Relaxed structures: Si0.78125Ge0.1875Sn0.03125/Si0.1875Ge0.8125 on Si(001)

Each layer is strained to the substrate's lattice, and an alloy is one quasirandom cell.

A superlattice of the two layers (Ge48Si46Sn2), relaxed in r2SCAN:
96
Lattice="7.682 0 0 0 7.682 0 0 0 33.8538" pbc="T T T"
Si 0.119 3.849 0.615
Si 3.723 3.849 0.614
Si 0.004 0.001 0.74
Si 3.836 0.002 0.726
Si 5.753 0.022 2.086
Sn 5.761 3.824 2.073
Si 1.921 3.859 2.083
Si 1.928 7.67 2.089
Si 1.926 1.915 3.425
Si 1.928 5.772 3.48
Si 5.754 1.807 3.553
Ge 5.753 5.877 3.585
Ge 0.03 1.869 4.871
Ge 3.809 1.898 4.898
Si 0.046 5.806 4.886
Si 3.793 5.781 4.921
Ge 0.031 3.865 6.253
Si 3.811 3.859 6.267
Si 0.024 7.653 6.302
Si 3.818 7.66 6.311
Si 5.766 7.669 7.648
Si 1.941 3.848 7.672
Ge 5.74 3.85 7.668
Si 1.918 7.675 7.651
Si 1.9 1.897 8.986
Si 5.782 1.891 9.03
Si 1.923 5.786 9.014
Si 5.759 5.789 9.062
Si 0.025 1.896 10.382
Ge 3.817 1.89 10.392
Si 0.024 5.784 10.386
Si 3.817 5.79 10.393
Si 0.12 3.842 11.682
Si 3.723 3.868 11.705
Si 0.01 7.678 11.789
Si 3.831 7.653 11.82
Si 5.766 0.001 13.156
Si 1.916 3.849 13.167
Sn 5.767 3.836 13.155
Si 1.915 7.671 13.174
Si 1.922 1.911 14.515
Si 5.759 1.797 14.607
Si 1.915 5.767 14.559
Ge 5.766 5.88 14.682
Ge 0.017 1.884 15.948
Ge 3.823 1.884 15.957
Si 0.054 5.786 15.988
Si 3.786 5.786 15.985
Ge 0.005 3.854 17.349
Ge 3.834 3.858 17.362
Ge 0.016 7.656 17.433
Ge 3.825 7.653 17.444
Ge 1.912 3.811 18.825
Ge 5.769 3.874 18.809
Si 5.769 7.647 18.819
Ge 1.914 0.025 18.904
Ge 5.772 1.895 20.206
Si 5.775 5.783 20.224
Si 1.908 1.94 20.276
Ge 1.908 5.738 20.279
Ge 3.831 1.929 21.644
Ge 3.882 5.754 21.65
Ge 0.008 1.928 21.695
Ge 7.64 5.755 21.702
Ge 3.843 0.002 23.086
Si 7.678 0.002 23.087
Ge 3.878 3.84 23.112
Si 7.649 3.84 23.113
Ge 5.789 0.006 24.508
Ge 1.895 3.844 24.509
Si 5.79 3.838 24.51
Ge 1.891 7.68 24.505
Ge 5.771 1.953 25.931
Ge 5.771 5.732 25.93
Ge 1.913 1.918 25.967
Ge 1.913 5.766 25.965
Ge 3.86 1.926 27.393
Ge 7.664 1.926 27.41
Ge 3.852 5.759 27.392
Ge 7.672 5.759 27.41
Ge 3.892 0.001 28.845
Ge 7.632 0.002 28.857
Ge 3.843 3.842 28.853
Ge 7.68 3.842 28.864
Ge 1.923 0.032 30.233
Ge 1.922 3.819 30.313
Ge 5.76 3.87 30.319
Si 5.759 7.662 30.314
Si 1.921 1.886 31.684
Ge 5.76 1.897 31.723
Ge 1.921 5.806 31.684
Si 5.761 5.792 31.716
Ge 0.052 1.89 33.135
Ge 3.788 1.894 33.134
Ge 3.848 5.798 33.128
Ge 7.675 5.8 33.131
